Relaxed structures from a DFT study of these cases:
- C in place of one Al atom in the top plane of the Al-terminated Al3Ta(110) surface
- C in place of one Al atom 1.1 Å below the Al-terminated Al3Ta(110) surface
- C in place of one Al atom 4.0 Å below the Al-terminated Al3Ta(110) surface
- C in place of one Al atom 5.3 Å below the Al-terminated Al3Ta(110) surface

They can include metastable forms, forms that only their symmetry keeps from distorting, and reference structures, such as a clean host or a free molecule. Many lattices were held, and may come from another functional. Learned potentials proposed many of the starting structures, and made any amorphous part.

A slab (41 Al, 1 C and 12 Ta atoms), relaxed in rev-vdW-DF2 with the first 18 atoms held:
54
Lattice="8.5481 0 0 -4.2741 8.1571 0 0 0 24.4" pbc="T T F"
Al 2.137 1.359 5.5
Al 6.411 1.359 5.5
Al -2.137 4.079 5.5
Al 2.137 4.079 5.5
Al -2.137 6.798 5.5
Al 2.137 6.798 5.5
Ta 0 0 6.859
Al 4.274 0 6.859
Al 0 2.719 6.859
Ta 4.274 2.719 6.859
Ta 0 5.438 6.859
Al 4.274 5.438 6.859
Al 2.137 1.359 8.219
Al 6.411 1.359 8.219
Al -2.137 4.079 8.219
Al 2.137 4.079 8.219
Al -2.137 6.798 8.219
Al 2.137 6.798 8.219
Ta 4.275 0.004 9.61
Ta 0 2.715 9.608
Al 4.281 2.721 9.596
Al -0.006 5.438 9.586
Ta 4.273 5.435 9.608
Al 4.274 8.153 9.593
Al 2.14 1.352 10.947
Al 6.415 1.365 10.949
Al 2.135 4.074 10.932
Al -2.139 6.792 10.933
Al 2.135 6.793 10.936
Al -2.138 4.085 10.959
Al 4.293 0.013 12.313
Al 0.014 2.707 12.305
Ta 4.277 2.735 12.334
Ta -0.013 5.434 12.299
Al 4.273 5.435 12.31
Ta 4.279 8.135 12.324
Al 2.102 4.083 13.619
Al -2.098 6.82 13.632
Al 2.079 6.804 13.635
Al 2.139 1.363 13.654
Al 6.42 1.354 13.651
Al 6.428 4.022 13.713
Ta 4.287 0.058 15.018
Ta 0.018 2.679 14.982
Ta 4.261 5.487 15.012
Al 8.497 0.025 15.235
Al 4.269 2.755 15.245
Al -0.203 5.442 15.24
C -2.279 5.174 15.431
Al 2.104 1.437 16.278
Al 6.454 1.467 16.29
Al 2.033 4.143 16.267
Al 2.054 6.859 16.271
Al -2.156 6.96 16.322

A slab (41 Al, 1 C and 12 Ta atoms), relaxed in rev-vdW-DF2 with the first 18 atoms held:
54
Lattice="8.5481 0 0 -4.2741 8.1571 0 0 0 24.4" pbc="T T F"
Al 2.137 1.359 5.5
Al 6.411 1.359 5.5
Al -2.137 4.079 5.5
Al 2.137 4.079 5.5
Al -2.137 6.798 5.5
Al 2.137 6.798 5.5
Ta 0 0 6.859
Al 4.274 0 6.859
Al 0 2.719 6.859
Ta 4.274 2.719 6.859
Ta 0 5.438 6.859
Al 4.274 5.438 6.859
Al 2.137 1.359 8.219
Al 6.411 1.359 8.219
Al -2.137 4.079 8.219
Al 2.137 4.079 8.219
Al -2.137 6.798 8.219
Al 2.137 6.798 8.219
Al 0 0 9.551
Ta 4.274 -0.001 9.613
Ta 0 2.719 9.612
Al 4.274 2.721 9.594
Al 0 5.44 9.602
Ta 4.274 5.44 9.614
Al 2.152 1.364 10.933
Al 6.395 1.364 10.933
Al -2.125 6.804 10.949
Al 2.125 6.804 10.949
Al -2.136 4.079 10.952
Al 2.136 4.079 10.952
Ta 0 0.014 12.246
Al -0.001 2.733 12.311
Ta 4.274 2.693 12.326
Ta 0 5.444 12.348
Al 4.274 5.363 12.317
Al 0 8.15 12.343
Al 2.132 1.364 13.629
Al 6.416 1.364 13.629
Al 2.13 4.041 13.68
Al 6.417 4.041 13.679
Al -2.154 6.792 13.748
Al 2.154 6.792 13.748
C 4.274 6.798 13.785
Ta 0 2.703 14.998
Ta 0 8.03 15.068
Ta 4.274 5.265 15.157
Al 4.273 2.538 15.341
Al -0.001 5.357 15.317
Al 1.831 1.095 16.199
Al 6.716 1.096 16.199
Al 2.082 3.898 16.318
Al 6.464 3.897 16.317
Al -2.16 6.623 16.403
Al 2.16 6.623 16.403

A slab (41 Al, 1 C and 12 Ta atoms), relaxed in rev-vdW-DF2 with the first 18 atoms held:
54
Lattice="8.5481 0 0 -4.2741 8.1571 0 0 0 24.4" pbc="T T F"
Al 2.137 1.359 5.5
Al 6.411 1.359 5.5
Al -2.137 4.079 5.5
Al 2.137 4.079 5.5
Al -2.137 6.798 5.5
Al 2.137 6.798 5.5
Ta 0 0 6.859
Al 4.274 0 6.859
Al 0 2.719 6.859
Ta 4.274 2.719 6.859
Ta 0 5.438 6.859
Al 4.274 5.438 6.859
Al 2.137 1.359 8.219
Al 6.411 1.359 8.219
Al -2.137 4.079 8.219
Al 2.137 4.079 8.219
Al -2.137 6.798 8.219
Al 2.137 6.798 8.219
Ta 0 2.712 9.617
Al 4.275 2.737 9.609
Al 0.001 5.43 9.602
Ta 4.274 5.442 9.57
Al 4.275 8.143 9.574
Ta 0 8.154 9.592
Al 2.152 1.364 10.928
Al 6.396 1.364 10.928
Al -2.169 6.788 10.92
Al 2.169 6.788 10.92
Al 2.216 4.102 10.982
Al 6.331 4.102 10.982
Ta 0 0.014 12.288
Ta 4.274 2.648 12.321
Al 0.001 2.727 12.321
Ta 0 5.418 12.33
Al 0.001 8.123 12.288
Al 2.148 1.302 13.629
Al 6.4 1.302 13.629
Al -2.164 6.679 13.626
Al 2.163 6.679 13.626
Al 2.186 3.996 13.658
Al 6.362 3.996 13.658
C 4.274 6.68 13.668
Ta -0.001 2.603 15.032
Ta -0.001 8.032 15.002
Al 4.273 2.597 15.183
Al -0.001 5.317 15.209
Ta 4.273 5.32 15.215
Al 4.273 8.056 15.346
Al 2.148 1.232 16.276
Al 6.398 1.232 16.276
Al 2.094 3.933 16.31
Al 6.452 3.934 16.31
Al -2.086 6.684 16.338
Al 2.084 6.684 16.338

A slab (41 Al, 1 C and 12 Ta atoms), relaxed in rev-vdW-DF2 with the first 18 atoms held:
54
Lattice="8.5481 0 0 -4.2741 8.1571 0 0 0 24.4" pbc="T T F"
Al 2.137 1.359 5.5
Al 6.411 1.359 5.5
Al -2.137 4.079 5.5
Al 2.137 4.079 5.5
Al -2.137 6.798 5.5
Al 2.137 6.798 5.5
Ta 0 0 6.859
Al 4.274 0 6.859
Al 0 2.719 6.859
Ta 4.274 2.719 6.859
Ta 0 5.438 6.859
Al 4.274 5.438 6.859
Al 2.137 1.359 8.219
Al 6.411 1.359 8.219
Al -2.137 4.079 8.219
Al 2.137 4.079 8.219
Al -2.137 6.798 8.219
Al 2.137 6.798 8.219
Ta 4.274 -0.001 9.635
Al 0.001 0.06 9.577
Ta 0 2.745 9.62
Al 4.276 2.707 9.602
Al 0.001 5.449 9.595
Ta 4.274 5.412 9.552
Al 2.164 4.105 10.947
Al 6.384 4.105 10.948
Al 2.149 1.414 10.976
Al 6.399 1.414 10.976
Al -2.156 6.798 11.026
Al 2.156 6.798 11.026
C 4.274 6.785 11.07
Ta 4.274 2.776 12.301
Al 0.001 2.87 12.341
Ta 0 5.547 12.318
Al 4.274 0.092 12.365
Ta 0 0.164 12.402
Al 2.246 4.254 13.608
Al 6.301 4.254 13.608
Al 2.159 1.514 13.68
Al 6.389 1.514 13.68
Al -2.176 6.937 13.717
Al 2.175 6.937 13.717
Ta -0.001 2.856 15.049
Ta 4.274 0.144 15.079
Ta 4.273 5.595 15.13
Al 4.273 2.88 15.18
Al -0.001 5.578 15.205
Al -0.001 0.133 15.305
Al 2.146 1.51 16.317
Al 6.401 1.51 16.317
Al -2.138 4.221 16.283
Al 2.137 4.221 16.283
Al -2.125 6.944 16.355
Al 2.124 6.944 16.355

A slab (41 Al, 1 C and 12 Ta atoms), relaxed in rev-vdW-DF2 with the first 18 atoms held:
54
Lattice="8.5481 0 0 -4.2741 8.1571 0 0 0 24.4" pbc="T T F"
Al 2.137 1.359 5.5
Al 6.411 1.359 5.5
Al -2.137 4.079 5.5
Al 2.137 4.079 5.5
Al -2.137 6.798 5.5
Al 2.137 6.798 5.5
Ta 0 0 6.859
Al 4.274 0 6.859
Al 0 2.719 6.859
Ta 4.274 2.719 6.859
Ta 0 5.438 6.859
Al 4.274 5.438 6.859
Al 2.137 1.359 8.219
Al 6.411 1.359 8.219
Al -2.137 4.079 8.219
Al 2.137 4.079 8.219
Al -2.137 6.798 8.219
Al 2.137 6.798 8.219
Ta -0.041 2.668 9.549
Ta 4.273 0.032 9.618
Al 4.157 2.781 9.615
Al 0.154 5.495 9.571
Ta 4.306 5.47 9.595
Al 4.274 8.133 9.591
Al 6.391 1.366 10.933
Al 2.15 1.483 10.936
C -0.072 4.147 10.981
Al 6.344 4.126 10.957
Al 2.155 6.772 10.972
Al -2.153 6.892 10.958
Ta -0.002 0.076 12.309
Al 4.278 0.124 12.331
Ta 4.309 2.79 12.331
Al 4.194 5.487 12.301
Al 0.135 2.768 12.365
Ta -0.05 5.59 12.434
Al 2.161 1.467 13.647
Al 6.425 1.472 13.636
Al 2.159 4.195 13.575
Al -2.163 4.188 13.686
Al -2.178 6.905 13.659
Al 2.145 6.902 13.66
Ta 4.27 0.1 15.047
Ta 0.001 2.836 15.049
Ta 4.267 5.547 15.045
Al -0.006 0.114 15.218
Al 4.28 2.821 15.233
Al -0.013 5.546 15.347
Al 2.131 1.468 16.288
Al 6.41 1.467 16.288
Al -2.155 4.182 16.32
Al 2.147 4.185 16.25
Al -2.158 6.907 16.303
Al 2.147 6.909 16.301
